Relaxed structures: Fm-3m ThSe(100) on P4/nmm BaHCl(001)

1 cell of ThSe(100) on 1 of BaHCl(001), with [01-1] along [100]; the film is strained by +4.3% and +4.3% in the plane and −1.4% along its normal. The learned potential PET-MAD placed the film on the substrate, for up to three pairs of terminations. DFT then relaxed up to 6 Å on each side of the interface, with the rest of the substrate held and the rest of the film rigid, and the same atoms of each slab alone.

The interface (6 Ba, 6 Cl, 6 H, 4 Se and 4 Th atoms), relaxed in r2SCAN+rVV10:
26
Lattice="4.369 0 0 0 4.369 0 0 0 44.8" pbc="T T F"
Cl 2.185 0.002 6.903
Ba 0.003 2.184 7.941
H 2.18 2.182 9.435
H 4.368 4.366 9.435
Ba 2.181 0.002 10.922
Cl 0 2.185 11.915
Cl 2.185 0 14.117
Ba 0 2.185 15.113
H 0 0 16.61
H 2.185 2.185 16.61
Ba 2.185 0 18.107
Cl 0 2.185 19.102
Cl 2.185 0 21.305
Ba 0.002 2.184 22.3
H 2.187 2.18 23.799
H 0.003 4.368 23.8
Ba 2.189 4.364 25.304
Cl 0.004 2.177 26.175
Se 2.209 4.325 28.663
Th 0.028 2.134 29.105
Th 2.368 4.003 31.725
Se 0.191 1.819 31.971
Se 2.482 3.795 34.717
Th 0.304 1.596 34.863
Th 2.618 3.185 37.456
Se 0.432 1.04 37.89

The slab of P4/nmm BaHCl(001) alone (6 Ba, 6 Cl and 6 H atoms), relaxed in r2SCAN+rVV10:
18
Lattice="4.369 0 0 0 4.369 0 0 0 33.6" pbc="T T F"
Cl 2.185 0.002 7.102
Ba 0.003 2.184 8.14
H 2.18 2.182 9.634
H 4.368 4.366 9.634
Ba 2.181 0.002 11.122
Cl 0 2.185 12.114
Cl 2.185 0 14.317
Ba 0 2.185 15.312
H 0 0 16.809
H 2.185 2.185 16.809
Ba 2.185 0 18.306
Cl 0 2.185 19.302
Cl 2.185 0 21.504
Ba 4.368 2.186 22.497
H 2.18 2.185 23.986
H 0 4.367 23.981
Ba 2.185 0.007 25.476
Cl 0.002 2.184 26.498

The strained slab of Fm-3m ThSe(100) alone (4 Se and 4 Th atoms), relaxed in r2SCAN+rVV10:
8
Lattice="4.369 0 0 0 4.369 0 0 0 22.4" pbc="T T F"
Se 2.092 0.104 6.557
Th 4.264 2.284 7.071
Th 2.4 0.311 9.626
Se 0.231 2.528 9.892
Se 2.599 0.449 12.641
Th 0.422 2.619 12.786
Th 2.736 4.208 15.379
Se 0.55 2.063 15.813
